Relaxed point defects in AgCu2AsTe4 (I-42m)

Each is one defect in a periodic cell, named by the atoms that it adds and removes. Nearby atoms may have rearranged, and its site needn't be the most stable one. Unless it was free, the lattice is the bulk crystal's, which may come from another functional.

One Cu vacancy (Ag6As6Cu11Te24), relaxed in r2SCAN+rVV10:
47
Lattice="-9.196 3.0653 -5.8599 -3.0653 -9.196 5.8599 12.2614 24.5227 0" pbc="T T T"
Te -1.578 13.767 -4.322
Te 1.519 23.013 -4.274
Te -4.687 10.716 -4.214
Te 4.614 26.081 -4.233
Cu -9.202 0.02 -2.934
Cu -6.192 3.179 -2.88
Cu -3.065 6.148 -2.889
Cu -3.061 12.216 -2.944
Cu -0.04 15.253 -2.893
Cu 3.047 18.38 -2.932
Te 1.737 13.804 -1.791
Te -7.689 -1.567 -1.635
Te -4.617 1.604 -1.632
Te -1.587 4.549 -1.556
Te -4.591 7.721 -1.602
Te -1.537 10.669 -1.625
Te 4.555 16.834 -1.585
Te 1.588 19.972 -1.567
Ag 0.095 12.36 -0.106
As -9.182 -3.027 0.034
Ag -6.124 -0.012 0.02
As -3.094 3.027 0.033
As -3.058 9.202 0.002
As 3.085 9.168 -0.033
As 2.975 15.364 -0.039
Ag 6.169 18.405 0.004
As 9.193 21.455 -0.005
Ag -0.129 0.112 0.077
Ag 0.066 6.006 0.148
Te 4.51 13.863 1.546
Te -7.678 -4.545 1.611
Te -4.523 -1.566 1.646
Te -1.616 7.674 1.638
Te 1.554 10.66 1.558
Te 7.716 16.822 1.64
Te -1.527 1.788 1.786
Te 1.502 4.307 1.79
Cu -2.962 0.016 2.897
Cu 2.954 6.066 2.891
Cu 3.048 12.25 2.873
Cu 6.086 15.335 2.922
Cu 9.212 18.408 2.963
Te 1.216 1.556 4.059
Te 4.644 10.772 4.205
Te -1.534 -1.56 4.325
Te 7.617 13.774 4.258
Ag 2.902 2.984 5.732
